Relaxed structures: GaAlBi2

Films of GaAlBi2 with (11-20) faces were cut to different thicknesses. Each has the bulk's composition, and bare surfaces. Indices refer to the conventional cell of the ordered crystal (R3m). On the cubic axes of the simpler crystal in which Al and Ga aren't told apart, (11-20) is of the type {110}. The in-plane lattice was held at the bulk's, and all atoms relaxed.

The (11-20) surface of GaAlBi2 (R3m), 4.5 Å film, relaxed in r2SCAN:
8
Lattice="7.7872 0.0001 0 -2.6007 7.3478 0 0 0 15.2434" pbc="T T F"
Bi 4.106 2.601 6.174
Bi -1.114 6.301 6.191
Al 3.694 0.138 7.343
Ga 6.293 3.821 7.301
Ga 7.593 0.148 7.942
Al 2.394 3.812 7.901
Bi 0.187 2.627 9.053
Bi 2.805 6.275 9.069

The (11-20) surface of GaAlBi2 (R3m), 4.5 Å film, relaxed in PBEsol:
8
Lattice="7.7632 0 0 -2.5928 7.3255 0 0 0 15.2434" pbc="T T F"
Bi 4.099 2.592 6.168
Bi -1.103 6.274 6.192
Ga 6.27 3.809 7.314
Al 3.673 0.148 7.364
Ga 7.566 0.146 7.93
Al 2.376 3.811 7.88
Bi 0.193 2.611 9.052
Bi 2.802 6.255 9.076

The (11-20) surface of GaAlBi2 (R3m), 6.7 Å film, relaxed in r2SCAN:
12
Lattice="7.7872 0.0001 0 -2.6007 7.3478 0 0 0 17.4868" pbc="T T F"
Bi 3.865 2.781 6.217
Bi -1.353 6.462 6.232
Al 3.675 0.156 7.011
Ga 6.283 3.824 6.972
Bi 0.211 2.617 8.743
Al 2.898 3.447 8.743
Bi 2.808 6.265 8.743
Ga -2.31 7.16 8.743
Al 3.675 0.156 10.476
Ga 6.283 3.824 10.515
Bi 3.865 2.781 11.27
Bi -1.353 6.462 11.255

The (11-20) surface of GaAlBi2 (R3m), 6.7 Å film, relaxed in PBEsol:
12
Lattice="7.7632 0 0 -2.5928 7.3255 0 0 0 17.4868" pbc="T T F"
Bi 3.854 2.776 6.214
Bi -1.363 6.447 6.237
Ga 6.256 3.822 7.009
Al 3.634 0.171 7.073
Bi 0.231 2.606 8.743
Al 2.935 3.403 8.743
Bi 2.808 6.229 8.743
Ga -2.279 7.124 8.743
Al 3.634 0.171 10.414
Ga 6.256 3.822 10.477
Bi 3.854 2.776 11.272
Bi -1.363 6.447 11.25

The (11-20) surface of GaAlBi2 (R3m), 9.0 Å film, relaxed in r2SCAN:
16
Lattice="7.7872 0.0001 0 -2.6007 7.3478 0 0 0 19.7303" pbc="T T F"
Bi 3.873 2.775 6.165
Bi -1.348 6.455 6.199
Al 3.619 0.197 7.086
Ga 6.227 3.86 7.055
Al 2.77 3.546 8.586
Ga -2.447 7.251 8.606
Bi 0.139 2.667 8.821
Bi 2.736 6.32 8.823
Bi 4.036 2.646 10.907
Bi -1.162 6.341 10.909
Ga -1.146 3.577 11.124
Al 1.47 7.22 11.145
Al 2.319 3.871 12.644
Ga 7.527 0.186 12.676
Bi -0.047 2.781 13.531
Bi 2.572 6.449 13.565

The (11-20) surface of GaAlBi2 (R3m), 9.0 Å film, relaxed in PBEsol:
16
Lattice="7.7632 0 0 -2.5928 7.3255 0 0 0 19.7303" pbc="T T F"
Bi 3.868 2.761 6.16
Bi -1.345 6.436 6.21
Al 3.586 0.212 7.149
Ga 6.198 3.855 7.089
Al 2.772 3.524 8.571
Ga -2.438 7.232 8.605
Bi 0.144 2.66 8.837
Bi 2.734 6.29 8.848
Bi 4.03 2.627 10.882
Bi -1.152 6.323 10.894
Ga -1.141 3.569 11.126
Al 1.476 7.187 11.159
Ga 7.494 0.192 12.642
Al 2.29 3.875 12.582
Bi -0.048 2.773 13.52
Bi 2.572 6.424 13.571

The (11-20) surface of GaAlBi2 (R3m), 11.2 Å film, relaxed in r2SCAN:
20
Lattice="7.7872 0.0001 0 -2.6007 7.3478 0 0 0 21.9737" pbc="T T F"
Bi 3.826 2.81 6.202
Bi -1.391 6.483 6.231
Ga 6.203 3.874 7.029
Al 3.595 0.215 7.056
Al 2.751 3.561 8.645
Bi 2.73 6.329 8.747
Ga -2.455 7.257 8.665
Bi 0.127 2.671 8.762
Bi 3.973 2.692 10.987
Ga -1.211 3.614 10.987
Bi -1.218 6.378 10.987
Al 1.412 7.269 10.987
Bi 0.127 2.671 13.212
Bi 2.73 6.329 13.227
Al 2.751 3.561 13.329
Ga -2.455 7.257 13.309
Al 3.595 0.215 14.918
Ga 6.203 3.874 14.945
Bi -1.391 6.483 15.743
Bi 3.826 2.81 15.772

The (11-20) surface of GaAlBi2 (R3m), 11.2 Å film, relaxed in PBEsol:
20
Lattice="7.7632 0 0 -2.5928 7.3255 0 0 0 21.9737" pbc="T T F"
Bi 3.811 2.804 6.21
Bi -1.394 6.466 6.248
Al 3.56 0.229 7.112
Ga 6.177 3.866 7.055
Al 2.755 3.539 8.648
Ga -2.44 7.233 8.674
Bi 0.132 2.662 8.771
Bi 2.73 6.302 8.755
Bi 3.963 2.68 10.987
Ga -1.204 3.605 10.987
Bi -1.213 6.362 10.987
Al 1.414 7.24 10.987
Bi 0.132 2.662 13.202
Bi 2.73 6.302 13.218
Al 2.755 3.539 13.326
Ga -2.44 7.233 13.3
Al 3.56 0.229 14.862
Ga 6.177 3.866 14.918
Bi -1.394 6.466 15.725
Bi 3.811 2.804 15.764
